Relaxed structures from a DFT study of these cases:
- Hf in place of one Si atom in the top plane of the Si-terminated C54-TiSi2(111) surface; axes a < b < c
- Hf in place of one Si atom 0.6 Å below the Si-terminated C54-TiSi2(111) surface; axes a < b < c
- Hf in place of one Si atom 3.1 Å below the Si-terminated C54-TiSi2(111) surface; axes a < b < c
- Hf in place of one Si atom 4.4 Å below the Si-terminated C54-TiSi2(111) surface; axes a < b < c

They can include metastable forms, forms that only their symmetry keeps from distorting, and reference structures, such as a clean host or a free molecule. Many lattices were held, and may come from another functional. Learned potentials proposed many of the starting structures, and made any amorphous part.

A slab (1 Hf, 35 Si and 18 Ti atoms), relaxed in rev-vdW-DF2 with the first 15 atoms held:
54
Lattice="7.6399 0 0 -3.5942 8.9087 0 0 0 24.4" pbc="T T F"
Si 1.923 2.756 5.5
Si -1.822 5.725 5.5
Si 2.073 8.695 5.5
Si 4.988 2.775 6.434
Si 1.243 5.744 6.434
Si -2.502 8.714 6.434
Ti 3.425 0.784 6.756
Ti -0.319 3.754 6.756
Ti 3.576 6.724 6.756
Ti 6.49 0.804 7.689
Ti 2.746 3.773 7.689
Ti -0.999 6.743 7.689
Si 1.183 1.783 8.011
Si 5.079 4.752 8.011
Si 1.334 7.722 8.011
Si 4.258 1.825 8.926
Si 0.511 4.799 8.925
Si 4.41 7.768 8.93
Si -1.108 2.86 9.213
Si 2.789 5.828 9.21
Si -0.955 8.797 9.218
Si 1.949 2.852 10.144
Si -1.804 5.836 10.146
Si 2.097 8.796 10.138
Ti 0.388 0.87 10.5
Ti 4.278 3.832 10.497
Ti 0.539 6.804 10.5
Ti 3.433 0.903 11.432
Ti -0.308 3.876 11.421
Ti 3.588 6.843 11.415
Si 5.779 1.843 11.719
Si 2.034 4.811 11.715
Si -1.709 7.801 11.758
Si 1.238 1.924 12.698
Si 5.117 4.864 12.681
Si 1.382 7.87 12.69
Si 3.513 2.907 13.015
Si -0.26 5.899 12.987
Si 3.658 8.886 12.981
Si -1.061 2.955 13.742
Si 2.815 5.92 13.736
Si -0.895 8.896 13.849
Ti -2.49 6.892 14.266
Ti 5.045 0.968 14.366
Ti 1.268 3.964 14.354
Ti 0.472 1.066 15.133
Ti 4.388 3.992 15.126
Ti 0.683 6.971 15.099
Si 2.99 8.066 15.54
Si 2.811 2.056 15.595
Si -0.992 5.221 15.593
Si -1.049 2.859 16.108
Si 2.803 5.707 16.1
Hf -1.228 8.471 16.38

A slab (1 Hf, 35 Si and 18 Ti atoms), relaxed in rev-vdW-DF2 with the first 15 atoms held:
54
Lattice="7.6399 0 0 -3.5942 8.9087 0 0 0 24.4" pbc="T T F"
Si 1.923 2.756 5.5
Si -1.822 5.725 5.5
Si 2.073 8.695 5.5
Si 4.988 2.775 6.434
Si 1.243 5.744 6.434
Si -2.502 8.714 6.434
Ti 3.425 0.784 6.756
Ti -0.319 3.754 6.756
Ti 3.576 6.724 6.756
Ti 6.49 0.804 7.689
Ti 2.746 3.773 7.689
Ti -0.999 6.743 7.689
Si 1.183 1.783 8.011
Si 5.079 4.752 8.011
Si 1.334 7.722 8.011
Si 4.259 1.818 8.926
Si 0.505 4.794 8.928
Si 4.408 7.765 8.928
Si -1.109 2.86 9.204
Si 2.783 5.828 9.205
Si -0.956 8.792 9.23
Si 1.949 2.843 10.159
Si -1.821 5.861 10.17
Si 2.101 8.798 10.151
Ti 0.4 0.857 10.51
Ti 4.276 3.832 10.485
Ti 0.529 6.803 10.496
Ti 3.445 0.889 11.444
Ti -0.31 3.886 11.398
Ti 3.585 6.847 11.414
Si 5.798 1.868 11.702
Si 2.03 4.813 11.7
Si -1.707 7.811 11.843
Si 1.229 1.881 12.729
Si 5.108 4.872 12.668
Si 1.353 7.824 12.693
Si 3.49 2.934 12.961
Si -0.27 5.898 12.971
Si 3.654 8.864 13.006
Si 2.812 5.932 13.71
Si -1.012 2.986 13.825
Ti 5.033 1.018 14.131
Si -0.91 8.869 14.244
Ti 1.289 3.959 14.318
Ti -2.512 6.856 14.333
Ti 4.337 3.917 15.127
Ti 0.612 6.889 15.126
Ti 0.388 1.022 15.169
Si -0.994 4.961 15.472
Si 2.669 2.067 15.593
Si 2.907 8.026 15.612
Si 2.722 5.629 16.048
Si 6.316 2.581 16.238
Hf 4.557 0.628 16.694

A slab (1 Hf, 35 Si and 18 Ti atoms), relaxed in rev-vdW-DF2 with the first 15 atoms held:
54
Lattice="7.6399 0 0 -3.5942 8.9087 0 0 0 24.4" pbc="T T F"
Si 1.923 2.756 5.5
Si -1.822 5.725 5.5
Si 2.073 8.695 5.5
Si 4.988 2.775 6.434
Si 1.243 5.744 6.434
Si -2.502 8.714 6.434
Ti 3.425 0.784 6.756
Ti -0.319 3.754 6.756
Ti 3.576 6.724 6.756
Ti 6.49 0.804 7.689
Ti 2.746 3.773 7.689
Ti -0.999 6.743 7.689
Si 1.183 1.783 8.011
Si 5.079 4.752 8.011
Si 1.334 7.722 8.011
Si 4.26 1.824 8.929
Si 0.515 4.797 8.93
Si 4.405 7.762 8.928
Si -1.106 2.859 9.207
Si 2.788 5.831 9.215
Si -0.959 8.798 9.215
Si 1.937 2.864 10.148
Si -1.802 5.83 10.146
Si 2.091 8.801 10.143
Ti 0.383 0.852 10.503
Ti 4.281 3.839 10.498
Ti 0.537 6.804 10.512
Ti 3.445 0.898 11.425
Ti -0.301 3.881 11.402
Ti 3.582 6.855 11.416
Si 5.801 1.852 11.73
Si -1.717 7.786 11.732
Si 2.044 4.836 11.764
Si 1.211 1.89 12.68
Si 5.096 4.886 12.693
Si 1.369 7.835 12.73
Si 3.487 2.954 12.948
Si -0.243 5.885 12.974
Si 3.624 8.827 13.076
Si -1.038 2.982 13.802
Si -0.924 8.89 13.775
Si 2.844 5.994 13.873
Ti 4.958 1.045 14.212
Ti 1.296 3.906 14.288
Ti -2.43 6.883 14.356
Ti 0.513 1.071 15.125
Ti 4.34 3.956 15.136
Ti 0.549 6.873 15.151
Si 2.799 2.021 15.453
Si -0.942 4.865 15.461
Hf 2.85 8.117 15.849
Si 6.248 2.407 16.144
Si -1.079 8.571 16.15
Si 2.523 5.449 16.173

A slab (1 Hf, 35 Si and 18 Ti atoms), relaxed in rev-vdW-DF2 with the first 15 atoms held:
54
Lattice="7.6399 0 0 -3.5942 8.9087 0 0 0 24.4" pbc="T T F"
Si 1.923 2.756 5.5
Si -1.822 5.725 5.5
Si 2.073 8.695 5.5
Si 4.988 2.775 6.434
Si 1.243 5.744 6.434
Si -2.502 8.714 6.434
Ti 3.425 0.784 6.756
Ti -0.319 3.754 6.756
Ti 3.576 6.724 6.756
Ti 6.49 0.804 7.689
Ti 2.746 3.773 7.689
Ti -0.999 6.743 7.689
Si 1.183 1.783 8.011
Si 5.079 4.752 8.011
Si 1.334 7.722 8.011
Si 4.257 1.836 8.926
Si 0.507 4.787 8.926
Si 4.413 7.766 8.927
Si -1.101 2.853 9.226
Si 2.772 5.81 9.18
Si -0.947 8.8 9.222
Si -1.806 5.818 10.139
Si 1.973 2.888 10.151
Si 2.129 8.771 10.225
Ti 0.426 0.914 10.489
Ti 4.303 3.832 10.532
Ti 0.508 6.8 10.5
Ti 3.571 6.77 11.333
Ti 3.416 0.928 11.44
Ti -0.308 3.887 11.446
Si 5.772 1.852 11.737
Si -1.743 7.76 11.71
Si 2.028 4.83 11.758
Si 1.339 2.082 12.749
Si 5.17 4.902 12.719
Si 1.279 7.868 12.673
Si 3.583 2.965 13.039
Si -0.226 5.925 13.029
Hf 3.749 8.873 13.084
Si 2.911 6.066 13.723
Si 2.568 0.025 13.8
Si -0.923 2.825 13.814
Ti 4.961 0.975 14.443
Ti 1.353 4.081 14.43
Ti -2.395 6.861 14.517
Ti 4.474 4.091 15.145
Ti 0.708 7.074 15.142
Ti 0.603 1.176 15.39
Si 2.888 2.228 15.539
Si -0.832 5.181 15.608
Si 3.047 8.184 15.669
Si 2.87 5.813 16.093
Si -1.082 2.884 16.193
Si -0.822 8.802 16.178

A slab (1 Hf, 35 Si and 18 Ti atoms), relaxed in rev-vdW-DF2 with the first 15 atoms held:
54
Lattice="7.6399 0 0 -3.5942 8.9087 0 0 0 24.4" pbc="T T F"
Si 1.923 2.756 5.5
Si -1.822 5.725 5.5
Si 2.073 8.695 5.5
Si 4.988 2.775 6.434
Si 1.243 5.744 6.434
Si -2.502 8.714 6.434
Ti 3.425 0.784 6.756
Ti -0.319 3.754 6.756
Ti 3.576 6.724 6.756
Ti 6.49 0.804 7.689
Ti 2.746 3.773 7.689
Ti -0.999 6.743 7.689
Si 1.183 1.783 8.011
Si 5.079 4.752 8.011
Si 1.334 7.722 8.011
Si 4.241 1.814 8.91
Si 4.397 7.773 8.932
Si 0.538 4.791 9.003
Si -1.116 2.836 9.204
Si -0.961 8.794 9.216
Si 2.819 5.829 9.28
Si 1.95 2.801 10.081
Si -1.821 5.874 10.132
Si 2.086 8.835 10.14
Ti 0.379 0.845 10.543
Ti 4.347 3.794 10.492
Ti 0.502 6.875 10.491
Ti 3.415 0.946 11.432
Ti -0.465 3.862 11.418
Ti 3.649 6.983 11.443
Si 5.763 1.812 11.79
Hf 2.047 4.796 11.841
Si -1.661 7.798 11.797
Si 1.204 2.047 12.719
Si 5.041 4.974 12.721
Si 1.407 7.831 12.708
Si -0.244 5.901 13.012
Si 7.264 0.013 13.07
Si 3.579 2.88 13.114
Si 2.685 0.097 13.775
Si -1.09 3.015 13.81
Si 2.935 6.071 13.949
Ti 5.028 0.986 14.408
Ti -2.384 6.998 14.432
Ti 1.266 3.985 14.558
Ti 0.502 1.104 15.178
Ti 4.362 4.081 15.212
Ti 0.649 7.02 15.181
Si -0.946 5.118 15.542
Si 2.819 2.173 15.615
Si 2.98 8.071 15.557
Si -0.931 8.748 16.13
Si 6.491 2.779 16.171
Si 2.732 5.738 16.289
